Relaxed structures: I4/mcm Ta5Si3(101) on P63/mmc LiNbO2(0001)

1 cell of Ta5Si3(101) on 8 of LiNbO2(0001), with [1-1-1] along [41-50]; the film is strained by +3.8% and +1.0% in the plane and −1.7% along its normal. The learned potential PET-MAD placed the film on the substrate, for up to three pairs of terminations. DFT then relaxed up to 6 Å on each side of the interface, with the rest of the substrate held and the rest of the film rigid, and the same atoms of each slab alone.

The interface (32 Li, 32 Nb, 64 O, 18 Si and 30 Ta atoms), relaxed in r2SCAN+rVV10:
176
Lattice="-7.2404 2.5081 0 -1.4481 -7.5244 0 0 0 48" pbc="T T F"
Li -8.644 -4.994 7.344
Li -2.852 -4.994 7.344
Li -4.3 -2.485 7.344
Li -5.748 0.023 7.344
O -2.866 -6.673 8.178
O -4.314 -4.164 8.178
O -5.763 -1.656 8.178
O -7.211 0.852 8.178
O -7.259 -4.193 8.251
O -1.467 -4.193 8.251
O -2.915 -1.685 8.251
O -4.363 0.823 8.251
Nb -4.354 -5.859 9.502
Nb -5.802 -3.351 9.502
Nb -7.25 -0.843 9.502
Nb -1.458 -0.843 9.502
Nb -1.435 -5.847 9.564
Nb -2.883 -3.339 9.564
Nb -4.331 -0.831 9.564
Nb -5.779 1.677 9.564
O -2.908 -6.695 10.841
O -4.356 -4.187 10.841
O -5.804 -1.679 10.841
O -7.252 0.829 10.841
O -7.224 -4.172 10.876
O -1.431 -4.172 10.876
O -2.879 -1.664 10.876
O -4.328 0.844 10.876
Li -5.78 -5.011 12.108
Li -2.896 -5.022 12.115
Li -7.228 -2.503 12.108
Li -4.344 -2.514 12.115
Li -1.435 -2.503 12.108
Li -5.792 -0.006 12.115
Li -2.884 0.005 12.108
Li -7.24 2.502 12.115
O -4.344 -5.852 13.379
O -1.448 -5.852 13.379
O -5.792 -3.344 13.379
O -2.896 -3.344 13.379
O -7.24 -0.836 13.379
O -4.344 -0.836 13.379
O -1.448 -0.836 13.379
O -5.792 1.672 13.379
Nb -2.896 -6.688 14.703
Nb -7.24 -4.18 14.703
Nb -4.344 -4.18 14.703
Nb -1.448 -4.18 14.703
Nb -5.792 -1.672 14.703
Nb -2.896 -1.672 14.703
Nb -7.24 0.836 14.703
Nb -4.344 0.836 14.703
O -4.344 -5.852 16.026
O -1.448 -5.852 16.026
O -5.792 -3.344 16.026
O -2.896 -3.344 16.026
O -7.24 -0.836 16.026
O -4.344 -0.836 16.026
O -1.448 -0.836 16.026
O -5.792 1.672 16.026
Li -5.792 -5.016 17.294
Li -2.896 -5.016 17.294
Li -7.24 -2.508 17.294
Li -4.344 -2.508 17.294
Li -1.448 -2.508 17.294
Li -5.792 0 17.294
Li -2.896 0 17.294
Li 0 0 17.294
O -2.896 -6.688 18.562
O -7.24 -4.18 18.562
O -4.344 -4.18 18.562
O -1.448 -4.18 18.562
O -5.792 -1.672 18.562
O -2.896 -1.672 18.562
O -7.24 0.836 18.562
O -4.344 0.836 18.562
Nb -4.344 -5.852 19.886
Nb -1.448 -5.852 19.886
Nb -5.792 -3.344 19.886
Nb -2.896 -3.344 19.886
Nb -7.24 -0.836 19.886
Nb -4.344 -0.836 19.886
Nb -1.448 -0.836 19.886
Nb -5.792 1.672 19.886
O -2.896 -6.688 21.21
O -7.24 -4.18 21.21
O -4.344 -4.18 21.21
O -1.448 -4.18 21.21
O -5.792 -1.672 21.21
O -2.896 -1.672 21.21
O -7.24 0.836 21.21
O -4.344 0.836 21.21
Li -1.458 -7.517 22.464
Li -5.78 -5.028 22.488
Li -2.91 -5.021 22.476
Li -7.229 -2.498 22.465
Li -4.346 -2.518 22.5
Li -1.456 -2.498 22.461
Li -5.779 -0.006 22.485
Li -2.897 -0.007 22.494
O -1.466 -5.865 23.704
O -2.927 -3.339 23.742
O -7.215 -0.851 23.721
O -1.463 -0.833 23.735
O -5.763 1.656 23.73
O -4.354 -5.849 23.794
O -5.761 -3.334 23.773
O -4.339 -0.835 23.807
Nb -7.238 -4.179 25.021
Nb -1.463 -4.191 25.004
Nb -7.231 0.818 25.025
Nb -2.905 -6.693 25.084
Nb -4.335 -4.17 25.134
Nb -5.792 -1.676 25.123
Nb -2.883 -1.678 25.093
Nb -4.334 0.841 25.124
O -1.43 -5.872 26.31
O -2.846 -3.354 26.334
O -7.307 -0.849 26.329
O -5.818 1.702 26.329
O -1.394 -0.892 26.356
O -4.319 -5.826 26.501
O -5.855 -3.34 26.462
O -4.305 -0.811 26.525
Li -7.243 2.433 27.312
Li -5.921 -5.074 27.406
Li -1.542 -2.63 27.447
Li -7.487 -2.389 27.394
Ta -4.024 -0.588 28.55
Ta -3.661 -5.914 29.055
Si -6.516 -0.385 29.267
Si -8.3 -3.882 29.387
Ta -5.739 -2.976 29.376
Ta -1.24 -0.979 29.692
Si -3.191 -2.753 29.764
Ta -5.196 1.719 30.153
Ta -1.115 -4.131 30.72
Si -3.132 0.381 31.209
Ta -4.215 -4.526 31.361
Ta -5.154 -1.32 31.472
Si -7.061 0.538 31.587
Ta -1.972 -6.852 31.788
Si -6.67 -3.478 31.915
Ta -2.402 -1.959 32.348
Ta -5.136 1.568 33.022
Si -2.341 -4.47 33.353
Ta -7.089 -1.084 33.641
Ta -4.767 -3.471 33.745
Si -0.468 -0.967 33.8
Ta -3.893 -6.58 33.915
Si -4.45 -0.804 34.137
Ta -7.908 -3.735 34.539
Ta -2.353 -2.13 35.243
Si -5.811 -5.059 35.648
Ta -6.363 0.712 35.87
Ta -5.444 -2.422 36.005
Si -1.078 0.099 36.003
Ta -3.186 -4.791 36.14
Si -7.916 -1.422 36.401
Ta -3.653 0.097 36.718
Ta -7.851 -3.886 37.51
Si -3.572 -2.382 37.826
Ta -1.068 -1.542 38.008
Si -3.18 -6.398 38.194
Ta -5.089 -4.559 38.313
Ta -6.049 -1.363 38.329
Si -5.672 1.235 38.472
Ta -1.926 -4.169 39.062
Ta -3.579 -0.094 39.626
Ta -1.791 -7.341 40.129
Si -7.138 -2.867 40.279
Ta -4.471 -2.842 40.354
Ta -6.597 -0.049 40.541
Si -3.707 -5.429 40.571
Si -1.916 -1.933 40.594
Ta -6.281 -5.277 40.735

The strained slab of I4/mcm Ta5Si3(101) alone (18 Si and 30 Ta atoms), relaxed in r2SCAN+rVV10:
48
Lattice="-7.2404 2.5081 0 -1.4481 -7.5244 0 0 0 25.6" pbc="T T F"
Ta -3.908 -0.56 6.939
Ta -3.582 -5.84 7.12
Si -8.286 -3.931 7.085
Si -6.476 -0.452 7.084
Ta -5.751 -3.017 7.299
Si -3.093 -2.941 7.503
Ta -1.139 -1.015 7.533
Ta -5.192 1.736 8.058
Ta -1.042 -4.188 8.591
Si -3.119 0.446 9.218
Ta -4.176 -4.495 9.315
Ta -5.133 -1.322 9.358
Si -7.043 0.524 9.479
Ta -1.927 -6.861 9.645
Si -6.647 -3.486 9.841
Ta -2.375 -1.962 10.15
Ta -5.138 1.573 10.95
Si -2.298 -4.448 11.255
Ta -7.058 -1.071 11.557
Ta -4.741 -3.465 11.662
Si -0.469 -0.962 11.682
Ta -3.866 -6.57 11.812
Si -4.423 -0.794 12.034
Ta -7.881 -3.725 12.436
Ta -2.326 -2.12 13.14
Si -5.784 -5.049 13.545
Ta -6.336 0.723 13.767
Ta -5.417 -2.412 13.902
Si -1.051 0.109 13.9
Ta -3.159 -4.781 14.037
Si -7.889 -1.412 14.298
Ta -3.626 0.107 14.615
Ta -7.824 -3.876 15.407
Si -3.545 -2.372 15.723
Ta -1.041 -1.532 15.905
Si -3.153 -6.388 16.091
Ta -5.062 -4.549 16.21
Ta -6.022 -1.353 16.226
Si -5.645 1.245 16.369
Ta -1.899 -4.159 16.959
Ta -3.552 -0.084 17.523
Ta -1.764 -7.331 18.026
Si -7.111 -2.857 18.175
Ta -4.444 -2.832 18.251
Ta -6.57 -0.039 18.438
Si -3.68 -5.419 18.468
Si -1.889 -1.923 18.491
Ta -6.254 -5.267 18.632

The interface (32 Li, 32 Nb, 64 O, 18 Si and 30 Ta atoms), relaxed in r2SCAN+rVV10:
176
Lattice="-7.2404 2.5081 0 -1.4481 -7.5244 0 0 0 48" pbc="T T F"
Li -8.644 -4.994 7.301
Li -2.852 -4.994 7.301
Li -4.3 -2.485 7.301
Li -5.748 0.023 7.301
O -2.866 -6.673 8.134
O -4.314 -4.164 8.134
O -5.763 -1.656 8.134
O -7.211 0.852 8.134
O -7.259 -4.193 8.208
O -1.467 -4.193 8.208
O -2.915 -1.685 8.208
O -4.363 0.823 8.208
Nb -4.354 -5.859 9.459
Nb -1.435 -5.847 9.521
Nb -5.802 -3.351 9.459
Nb -2.883 -3.339 9.521
Nb -7.25 -0.843 9.459
Nb -4.331 -0.831 9.521
Nb -1.458 -0.843 9.459
Nb -5.779 1.677 9.521
O -2.908 -6.695 10.797
O -7.224 -4.172 10.833
O -4.356 -4.187 10.797
O -1.431 -4.172 10.833
O -5.804 -1.679 10.797
O -2.879 -1.664 10.833
O -7.252 0.829 10.797
O -4.328 0.844 10.833
Li -5.78 -5.011 12.065
Li -2.896 -5.022 12.072
Li -7.228 -2.503 12.065
Li -4.344 -2.514 12.072
Li -1.435 -2.503 12.065
Li -5.792 -0.006 12.072
Li -2.884 0.005 12.065
Li -7.24 2.502 12.072
O -4.344 -5.852 13.336
O -1.448 -5.852 13.336
O -5.792 -3.344 13.336
O -2.896 -3.344 13.336
O -7.24 -0.836 13.336
O -4.344 -0.836 13.336
O -1.448 -0.836 13.336
O -5.792 1.672 13.336
Nb -2.896 -6.688 14.659
Nb -7.24 -4.18 14.659
Nb -4.344 -4.18 14.659
Nb -1.448 -4.18 14.659
Nb -5.792 -1.672 14.659
Nb -2.896 -1.672 14.659
Nb -7.24 0.836 14.659
Nb -4.344 0.836 14.659
O -4.344 -5.852 15.983
O -1.448 -5.852 15.983
O -5.792 -3.344 15.983
O -2.896 -3.344 15.983
O -7.24 -0.836 15.983
O -4.344 -0.836 15.983
O -1.448 -0.836 15.983
O -5.792 1.672 15.983
Li -5.792 -5.016 17.251
Li -2.896 -5.016 17.251
Li -7.24 -2.508 17.251
Li -4.344 -2.508 17.251
Li -1.448 -2.508 17.251
Li -5.792 0 17.251
Li -2.896 0 17.251
Li 0 0 17.251
O -2.896 -6.688 18.519
O -7.24 -4.18 18.519
O -4.344 -4.18 18.519
O -1.448 -4.18 18.519
O -5.792 -1.672 18.519
O -2.896 -1.672 18.519
O -7.24 0.836 18.519
O -4.344 0.836 18.519
Nb -4.344 -5.852 19.843
Nb -1.448 -5.852 19.843
Nb -5.792 -3.344 19.843
Nb -2.896 -3.344 19.843
Nb -7.24 -0.836 19.843
Nb -4.344 -0.836 19.843
Nb -1.448 -0.836 19.843
Nb -5.792 1.672 19.843
O -2.896 -6.688 21.166
O -7.24 -4.18 21.166
O -4.344 -4.18 21.166
O -1.448 -4.18 21.166
O -5.792 -1.672 21.166
O -2.896 -1.672 21.166
O -7.24 0.836 21.166
O -4.344 0.836 21.166
Li -5.797 -4.999 22.435
Li -2.903 -5.019 22.444
Li -7.244 -2.514 22.443
Li -4.347 -2.516 22.417
Li -1.441 -2.518 22.427
Li -5.8 -0.003 22.419
Li -2.881 0.008 22.426
Li -0.005 0.001 22.445
O -4.322 -5.841 23.705
O -5.807 -3.36 23.708
O -2.896 -3.364 23.688
O -7.248 -0.844 23.696
O -4.35 -0.836 23.663
O -1.439 -0.82 23.7
O -5.815 1.688 23.703
O -1.449 -5.858 23.755
Nb -4.336 -4.178 25.036
Nb -1.454 -4.177 25.049
Nb -5.783 -1.673 24.998
Nb -2.908 -1.679 24.982
Nb -7.245 0.839 25.024
Nb -4.347 0.84 24.98
Nb -2.895 -6.686 25.077
Nb -7.252 -4.19 25.072
O -4.387 -5.875 26.337
O -5.787 -3.35 26.332
O -2.893 -3.316 26.257
O -1.485 -0.898 26.302
O -7.196 -0.789 26.346
O -4.389 -0.778 26.315
O -5.761 1.587 26.372
O -1.44 -5.822 26.55
Li -7.073 -2.389 27.233
Li -2.819 -0.089 27.268
Li -5.813 -4.948 27.355
Li -1.761 -2.57 27.513
Ta -5.655 0.058 28.198
Ta -1.664 -5.878 28.851
Si -3.698 -1.246 29.418
Ta -4.492 -6.241 29.458
Si -7.609 -1.078 29.461
Ta -5.723 -2.924 29.594
Si -7.103 -5.223 29.736
Ta -1.017 -0.931 29.811
Ta -2.909 -3.632 30.349
Ta -5.632 -0.077 31.044
Si -2.775 -6.077 31.433
Ta -5.238 -5.078 31.675
Ta -7.528 -2.639 31.66
Si -0.943 -2.571 31.779
Ta -2.884 -0.674 31.962
Si -4.884 -2.44 32.139
Ta -6.904 2.165 32.516
Ta -2.775 -3.741 33.233
Si -4.781 0.861 33.611
Ta -6.784 -0.89 33.856
Ta -5.864 -4.031 33.991
Si -1.497 -1.511 33.995
Ta -3.606 -6.398 34.125
Si -1.091 -5.535 34.348
Ta -4.063 -1.498 34.75
Ta -6.782 2.017 35.454
Si -3.965 -3.977 35.859
Ta -1.447 -3.12 36.08
Ta -6.429 -2.938 36.221
Si -2.13 -0.467 36.195
Ta -5.527 -6.099 36.338
Si -6.068 -0.313 36.594
Ta -2.272 -5.774 36.948
Ta -3.967 -1.626 37.697
Si -7.395 -4.597 38.023
Ta -0.733 -1.294 38.218
Si -2.715 0.619 38.41
Ta -7.093 -1.905 38.482
Ta -4.788 -4.287 38.552
Si -2.284 -3.424 38.767
Ta -5.3 0.578 39.301
Ta -2.127 -5.888 39.821
Si -5.169 -1.932 40.317
Ta -2.592 -1.112 40.297
Ta -6.667 -4.119 40.564
Si -4.696 -5.982 40.663
Ta -7.723 -0.821 40.697
Si -7.269 1.739 40.82

The strained slab of I4/mcm Ta5Si3(101) alone (18 Si and 30 Ta atoms), relaxed in r2SCAN+rVV10:
48
Lattice="-7.2404 2.5081 0 -1.4481 -7.5244 0 0 0 25.6" pbc="T T F"
Ta -5.635 0.003 6.596
Ta -1.555 -5.913 7.446
Si -3.645 -1.316 7.462
Si -7.688 -1.092 7.546
Ta -4.503 -6.309 7.608
Ta -5.752 -2.945 7.764
Si -7.068 -5.292 7.858
Ta -1.048 -1.005 7.974
Ta -2.934 -3.611 8.559
Ta -5.67 -0.122 9.222
Si -2.857 -6.041 9.687
Ta -5.286 -5.071 9.823
Ta -7.551 -2.609 9.858
Si -0.977 -2.564 9.971
Ta -2.909 -0.681 10.124
Si -4.89 -2.45 10.309
Ta -6.931 2.181 10.63
Ta -2.8 -3.727 11.451
Si -4.819 0.889 11.798
Ta -6.809 -0.873 12.03
Ta -5.888 -4.013 12.165
Si -1.522 -1.493 12.17
Ta -3.631 -6.38 12.299
Si -1.115 -5.518 12.522
Ta -4.088 -1.481 12.924
Ta -6.807 2.035 13.628
Si -3.989 -3.959 14.033
Ta -1.471 -3.103 14.254
Ta -6.454 -2.921 14.395
Si -2.155 -0.45 14.369
Ta -5.552 -6.081 14.512
Si -6.092 -0.296 14.768
Ta -2.296 -5.756 15.122
Ta -3.991 -1.608 15.872
Si -7.42 -4.579 16.198
Ta -0.757 -1.276 16.392
Si -2.739 0.637 16.584
Ta -4.812 -4.27 16.726
Ta -7.118 -1.887 16.656
Si -2.308 -3.407 16.941
Ta -5.325 0.595 17.475
Ta -2.151 -5.87 17.995
Si -5.194 -1.915 18.491
Ta -2.616 -1.095 18.472
Ta -6.692 -4.101 18.739
Si -4.721 -5.965 18.837
Ta -7.747 -0.803 18.871
Si -7.293 1.757 18.994

The interface (32 Li, 32 Nb, 64 O, 18 Si and 30 Ta atoms), relaxed in r2SCAN+rVV10:
176
Lattice="-7.2404 2.5081 0 -1.4481 -7.5244 0 0 0 48" pbc="T T F"
Li -8.644 -4.994 7.093
Li -2.852 -4.994 7.093
Li -4.3 -2.485 7.093
Li -5.748 0.023 7.093
O -2.866 -6.673 7.927
O -4.314 -4.164 7.927
O -5.763 -1.656 7.927
O -7.211 0.852 7.927
O -7.259 -4.193 8
O -1.467 -4.193 8
O -2.915 -1.685 8
O -4.363 0.823 8
Nb -4.354 -5.859 9.251
Nb -1.435 -5.847 9.313
Nb -5.802 -3.351 9.251
Nb -2.883 -3.339 9.313
Nb -7.25 -0.843 9.251
Nb -4.331 -0.831 9.313
Nb -1.458 -0.843 9.251
Nb -5.779 1.677 9.313
O -2.908 -6.695 10.59
O -7.224 -4.172 10.625
O -4.356 -4.187 10.59
O -1.431 -4.172 10.625
O -5.804 -1.679 10.59
O -2.879 -1.664 10.625
O -7.252 0.829 10.59
O -4.328 0.844 10.625
Li -5.78 -5.011 11.857
Li -2.896 -5.022 11.864
Li -7.228 -2.503 11.857
Li -4.344 -2.514 11.864
Li -1.435 -2.503 11.857
Li -5.792 -0.006 11.864
Li -2.884 0.005 11.857
Li -7.24 2.502 11.864
O -4.344 -5.852 13.128
O -1.448 -5.852 13.128
O -5.792 -3.344 13.128
O -2.896 -3.344 13.128
O -7.24 -0.836 13.128
O -4.344 -0.836 13.128
O -1.448 -0.836 13.128
O -5.792 1.672 13.128
Nb -2.896 -6.688 14.451
Nb -7.24 -4.18 14.451
Nb -4.344 -4.18 14.451
Nb -1.448 -4.18 14.451
Nb -5.792 -1.672 14.451
Nb -2.896 -1.672 14.451
Nb -7.24 0.836 14.451
Nb -4.344 0.836 14.451
O -4.344 -5.852 15.775
O -1.448 -5.852 15.775
O -5.792 -3.344 15.775
O -2.896 -3.344 15.775
O -7.24 -0.836 15.775
O -4.344 -0.836 15.775
O -1.448 -0.836 15.775
O -5.792 1.672 15.775
Li -5.792 -5.016 17.043
Li -2.896 -5.016 17.043
Li -7.24 -2.508 17.043
Li -4.344 -2.508 17.043
Li -1.448 -2.508 17.043
Li -5.792 0 17.043
Li -2.896 0 17.043
Li 0 0 17.043
O -2.896 -6.688 18.311
O -7.24 -4.18 18.311
O -4.344 -4.18 18.311
O -1.448 -4.18 18.311
O -5.792 -1.672 18.311
O -2.896 -1.672 18.311
O -7.24 0.836 18.311
O -4.344 0.836 18.311
Nb -4.344 -5.852 19.635
Nb -1.448 -5.852 19.635
Nb -5.792 -3.344 19.635
Nb -2.896 -3.344 19.635
Nb -7.24 -0.836 19.635
Nb -4.344 -0.836 19.635
Nb -1.448 -0.836 19.635
Nb -5.792 1.672 19.635
O -2.896 -6.688 20.958
O -7.24 -4.18 20.958
O -4.344 -4.18 20.958
O -1.448 -4.18 20.958
O -5.792 -1.672 20.958
O -2.896 -1.672 20.958
O -7.24 0.836 20.958
O -4.344 0.836 20.958
Li -5.779 -5.022 22.23
Li -2.901 -5.025 22.215
Li -7.232 -2.505 22.215
Li -4.346 -2.508 22.233
Li -1.447 -2.488 22.232
Li -5.795 0.003 22.241
Li -2.9 0.004 22.242
Li -0.011 0.001 22.222
O -4.352 -5.858 23.498
O -1.458 -5.857 23.46
O -5.776 -3.338 23.483
O -2.904 -3.314 23.497
O -7.225 -0.814 23.495
O -4.354 -0.829 23.544
O -1.455 -0.834 23.511
O -5.785 1.656 23.514
Nb -2.895 -6.683 24.817
Nb -7.247 -4.178 24.788
Nb -4.327 -4.172 24.82
Nb -1.456 -4.176 24.78
Nb -5.801 -1.678 24.839
Nb -7.228 0.85 24.843
Nb -2.905 -1.663 24.857
Nb -4.346 0.84 24.866
O -1.43 -5.83 26.031
O -4.321 -5.862 26.076
O -5.833 -3.366 26.079
O -7.251 -0.873 26.12
O -1.448 -0.838 26.128
O -2.865 -3.328 26.172
O -5.803 1.751 26.242
O -4.387 -0.823 26.302
Li -5.568 -5.039 27.018
Li -1.337 -2.505 26.987
Li -7.484 -2.462 27.211
Li -2.095 -0.28 27.811
Ta -4.895 -1.072 28.307
Ta -7.674 -5.272 28.702
Si -2.314 -5.78 28.764
Si -5.719 -3.458 28.854
Ta -3.114 -3.244 28.936
Si -0.626 -2.241 29.282
Ta -4.864 -5.803 29.662
Ta -7.606 -2.279 30.174
Si -3.273 -0.824 30.452
Ta -5.706 0.209 30.714
Ta -0.801 0.117 30.832
Si -2.877 -4.788 30.979
Ta -4.815 -2.876 31.174
Si -6.853 -4.655 31.285
Ta -1.628 -2.548 31.728
Ta -4.737 -5.93 32.431
Si -6.713 -1.368 32.719
Ta -1.49 -5.612 33.028
Ta -6.377 1.232 33.105
Si -3.442 -3.738 33.186
Ta -4.111 -1.085 33.309
Si -1.609 -0.224 33.512
Ta -6.03 -3.711 33.914
Ta -1.509 -2.704 34.618
Si -4.483 1.334 35.023
Ta -3.413 -5.334 35.244
Si -4.077 -2.694 35.378
Ta -6.951 2.335 35.379
Ta -6.028 -0.805 35.515
Si -8.024 -2.555 35.732
Ta -2.802 -0.453 36.08
Ta -5.938 -3.849 36.894
Si -0.719 -1.73 37.212
Ta -2.697 -3.497 37.422
Si -4.638 -1.608 37.575
Ta -1.777 -6.622 37.681
Ta -5.296 0.948 37.676
Si -4.21 -5.654 37.845
Ta -7.202 -1.555 38.307
Ta -2.656 -0.564 38.981
Ta -4.643 -3.209 39.551
Si -7.274 -3.95 39.69
Ta -7.1 1.192 39.765
Ta -2.553 -5.397 39.907
Si -5.126 -0.616 39.998
Ta -5.525 -5.812 40.088
Si -2.009 -2.868 40.107
Ta -7.211 -1.668 40.934

The strained slab of I4/mcm Ta5Si3(101) alone (18 Si and 30 Ta atoms), relaxed in r2SCAN+rVV10:
48
Lattice="-7.2404 2.5081 0 -1.4481 -7.5244 0 0 0 25.6" pbc="T T F"
Si -5.604 -3.456 6.618
Si -2.349 -5.781 6.748
Ta -5.146 -0.957 6.724
Ta -7.62 -5.129 6.838
Ta -3.019 -3.17 7.085
Si -0.463 -2.247 7.172
Ta -4.883 -5.775 7.669
Ta -7.55 -2.26 8.137
Si -3.296 -0.78 8.632
Ta -0.78 0.102 8.863
Ta -5.727 0.23 8.897
Si -2.853 -4.808 9.004
Ta -4.822 -2.916 9.175
Si -6.86 -4.62 9.375
Ta -1.606 -2.561 9.731
Ta -4.739 -5.925 10.476
Si -6.737 -1.366 10.813
Ta -1.494 -5.605 11.072
Si -3.441 -3.719 11.221
Ta -6.391 1.248 11.196
Ta -4.126 -1.083 11.354
Si -1.612 -0.205 11.569
Ta -6.033 -3.692 11.971
Ta -1.511 -2.685 12.675
Si -4.486 1.354 13.08
Ta -3.416 -5.314 13.302
Si -4.08 -2.674 13.435
Ta -6.954 2.354 13.437
Ta -6.031 -0.785 13.572
Si -8.027 -2.536 13.789
Ta -2.805 -0.434 14.137
Ta -5.941 -3.829 14.951
Si -0.721 -1.71 15.269
Ta -2.7 -3.478 15.479
Si -4.641 -1.588 15.632
Ta -1.779 -6.603 15.738
Ta -5.299 0.967 15.734
Si -4.213 -5.635 15.902
Ta -7.205 -1.536 16.364
Ta -2.658 -0.545 17.038
Ta -4.645 -3.189 17.608
Si -7.277 -3.93 17.747
Ta -7.103 1.211 17.823
Ta -2.556 -5.377 17.964
Ta -5.527 -5.793 18.145
Si -5.129 -0.596 18.055
Si -2.012 -2.849 18.164
Ta -7.214 -1.649 18.991
